Relaxed point defects in Co4Ni3 (P63/m)

Each is one defect in a periodic cell, named by the atoms that it adds and removes. Nearby atoms may have rearranged, and its site needn't be the most stable one. Unless it was free, the lattice is the bulk crystal's, which may come from another functional.

One interstitial P atom (Co48Ni36P, net moment 112.3 μB), relaxed in r2SCAN with the lattice free:
85
Lattice="6.598 0.0006 8.0718 -3.2752 5.698 8.0528 -3.2844 -5.7126 8.0594" pbc="T T T"
Ni -0.461 -1.371 2.977
Ni 1.415 0.266 3.002
Ni -0.92 1.083 2.964
Ni -1.439 -0.211 4.878
Co 2.886 0.543 4.941
Ni 0.452 1.377 4.948
Ni 0.913 -1.056 5.004
Co -1.886 2.183 5.001
Ni -0.844 -1.568 6.643
Ni 1.579 0.481 6.863
Ni -0.957 1.079 6.972
Co -1.398 3.503 7.038
Co -2.457 -3.116 7.08
Co 1.779 -2.108 7.133
Co 3.767 -0.54 7.051
Co 0.947 2.78 7.052
P 0.165 -0.496 7.996
Co -0.89 -2.659 9.011
Co 3.423 -1.952 9.033
Co -1.862 2.203 9.045
Ni -2.794 -4.363 9.073
Co -3.289 -1.913 9.08
Ni 5.213 -0.282 9.07
Co 2.897 0.573 9.058
Ni 0.498 1.361 9.125
Co 0.015 3.794 9.075
Ni -2.324 4.621 9.055
Ni -1.536 -0.215 9.198
Ni 1.294 -1.182 9.498
Co -3.231 1.835 11.008
Co 0.027 -3.79 11.053
Co -2.293 -2.988 11.052
Co -2.827 -0.58 11.145
Co 3.733 -0.582 11.054
Ni -0.908 1.081 11.145
Co 3.325 1.887 11.082
Co 0.958 2.728 11.116
Co -1.399 3.511 11.084
Ni -0.441 -1.347 11.159
Ni 1.434 0.338 11.218
Co 1.982 -2.318 11.313
Co -4.207 2.813 12.877
Co -0.919 -2.747 13.116
Co -3.274 -1.931 13.096
Ni 0.971 -1.092 13.147
Ni -1.386 -0.283 13.131
Co -3.75 0.486 13.099
Co 2.844 0.531 13.122
Ni 0.453 1.352 13.143
Co -1.881 2.181 13.12
Co 2.354 2.956 13.107
Co -0.024 3.798 13.122
Co 1.421 -3.582 13.16
Co 3.388 -1.91 13.179
Ni 2.361 -4.692 15.13
Co 0.083 -3.745 15.14
Co 1.906 -2.186 15.134
Ni -0.451 -1.339 15.125
Co -2.82 -0.548 15.118
Ni -5.179 0.217 15.104
Ni 1.388 0.288 15.122
Ni -0.956 1.098 15.127
Co -3.324 1.853 15.087
Co 3.307 1.897 15.108
Co 0.929 2.727 15.095
Ni 2.849 4.326 15.114
Co 3.68 -0.514 15.157
Co 1.451 -3.528 17.14
Co -0.923 -2.743 17.135
Ni 0.952 -1.097 17.135
Ni -1.376 -0.303 17.131
Co 2.792 0.531 17.134
Co -3.72 0.553 17.122
Ni 0.474 1.31 17.13
Co -1.827 2.132 17.146
Co 2.399 2.946 17.115
Co 1.918 -2.195 19.143
Ni -0.425 -1.392 19.147
Co -2.798 -0.581 19.121
Ni 1.422 0.244 19.149
Ni -0.916 1.002 19.149
Co 0.965 2.676 19.111
Ni 0.963 -1.11 21.16
Ni -1.371 -0.338 21.156
Ni 0.471 1.299 21.161
